Relaxed surfaces of Y2CS (P63/mmc)

Miller indices refer to the conventional cell with roughly a = 3.7 Å, c = 13.0 Å. A slab's termination, or an adsorbate's site, needn't be the most stable one. Unless it was free, the lattice is the bulk crystal's, which may come from another functional.

A (10-10) slab (8 C, 8 S and 16 Y atoms), relaxed in r2SCAN:
32
Lattice="3.7014 0 0 0 12.8739 0 0 0 29.1905" pbc="T T F"
S 1.851 9.655 7.726
Y 0 7.868 8.832
Y 0 11.443 8.832
C 1.851 6.631 9.944
C 1.851 12.68 9.944
Y 0 1.199 10.843
Y 0 5.237 10.843
S 0 9.655 10.925
S 1.851 3.218 11.622
Y 1.851 7.821 11.982
Y 1.851 11.49 11.982
C 0 0 13.018
C 0 6.437 13.018
Y 1.851 1.324 14.027
Y 1.851 5.113 14.027
S 1.851 9.655 14.185
S 0 3.218 15.005
Y 0 7.761 15.164
Y 0 11.55 15.164
C 1.851 0 16.172
C 1.851 6.437 16.172
Y 0 1.384 17.208
Y 0 5.053 17.208
S 0 9.655 17.569
S 1.851 3.218 18.265
Y 1.851 7.636 18.348
Y 1.851 11.674 18.348
C 0 0.194 19.247
C 0 6.243 19.247
Y 1.851 1.431 20.359
Y 1.851 5.006 20.359
S 0 3.218 21.464

A (10-12) slab (8 C, 8 S and 16 Y atoms), relaxed in r2SCAN:
32
Lattice="3.7014 0 0 0 14.3819 0 0 0 27.0098" pbc="T T F"
Y 0 9.228 7.864
S 0 6.692 8.546
Y 1.851 4.482 8.979
C 1.851 9.836 9.121
C 0 2.997 9.399
Y 1.851 1.198 9.624
S 0 13.566 9.65
Y 1.851 7.88 10.56
Y 0 10.941 10.618
S 1.851 5.308 11.603
Y 0 3.138 11.765
C 0 8.655 12.049
C 1.851 1.47 12.1
Y 0 14.195 12.403
S 1.851 11.972 12.464
Y 0 6.507 13.44
Y 1.851 9.397 13.57
S 0 3.931 14.546
Y 1.851 1.708 14.606
C 0 0.052 14.91
C 1.851 7.248 14.961
Y 1.851 12.765 15.245
S 0 10.595 15.407
Y 1.851 4.963 16.392
Y 0 8.024 16.45
Y 0 0.323 17.386
S 1.851 2.338 17.36
C 1.851 12.907 17.611
C 0 6.067 17.889
Y 0 11.421 18.031
S 1.851 9.212 18.464
Y 1.851 6.676 19.146

A (0001) slab (4 C, 4 S and 8 Y atoms), relaxed in r2SCAN:
16
Lattice="3.7014 0 0 0 6.411 0 0 0 28.1739" pbc="T T F"
S 1.851 1.005 7.857
Y 0 2.032 9.45
Y 1.851 5.435 9.591
C 1.851 3.262 10.848
C 0 6.408 10.882
Y 1.851 1.096 12.227
Y 0 4.253 12.172
S 0 2.153 14.084
S 1.851 5.358 14.09
Y 0 4.302 15.947
Y 1.851 1.048 16.002
C 0 0.056 17.326
C 1.851 3.202 17.292
Y 0 2.23 18.583
Y 1.851 5.237 18.724
S 0 4.21 20.317

A (10-10) slab (12 C, 12 S and 24 Y atoms), relaxed in r2SCAN with the first 16 atoms held:
48
Lattice="3.7014 0 0 0 12.8739 0 0 0 35.6015" pbc="T T F"
S 0 3.218 15.129
Y 0 7.77 15.129
Y 0 11.541 15.129
C 1.851 0 16.198
C 1.851 6.437 16.198
Y 0 1.333 17.266
Y 0 5.104 17.266
S 0 9.655 17.266
S 1.851 3.218 18.335
Y 1.851 7.77 18.335
Y 1.851 11.541 18.335
C 0 0 19.403
C 0 6.437 19.403
Y 1.851 1.333 20.472
Y 1.851 5.104 20.472
S 1.851 9.655 20.472
S 1.851 9.655 7.715
Y 0 7.863 8.818
Y 0 11.448 8.818
C 1.851 6.619 9.93
C 1.851 12.692 9.93
Y 0 1.209 10.838
Y 0 5.228 10.838
S 0 9.655 10.903
S 1.851 3.218 11.657
Y 1.851 7.811 11.963
Y 1.851 11.5 11.963
C 0 0.025 13.01
C 0 6.412 13.01
Y 1.851 1.341 14.046
Y 1.851 5.096 14.046
S 1.851 9.655 14.109
S 0 3.218 21.493
Y 0 7.778 21.555
Y 0 11.533 21.555
C 1.851 6.462 22.592
C 1.851 12.849 22.592
Y 0 1.374 23.638
Y 0 5.063 23.638
S 0 9.655 23.944
S 1.851 3.218 24.699
Y 1.851 7.646 24.764
Y 1.851 11.665 24.764
C 0 0.182 25.672
C 0 6.255 25.672
Y 1.851 1.426 26.784
Y 1.851 5.011 26.784
S 0 3.218 27.887
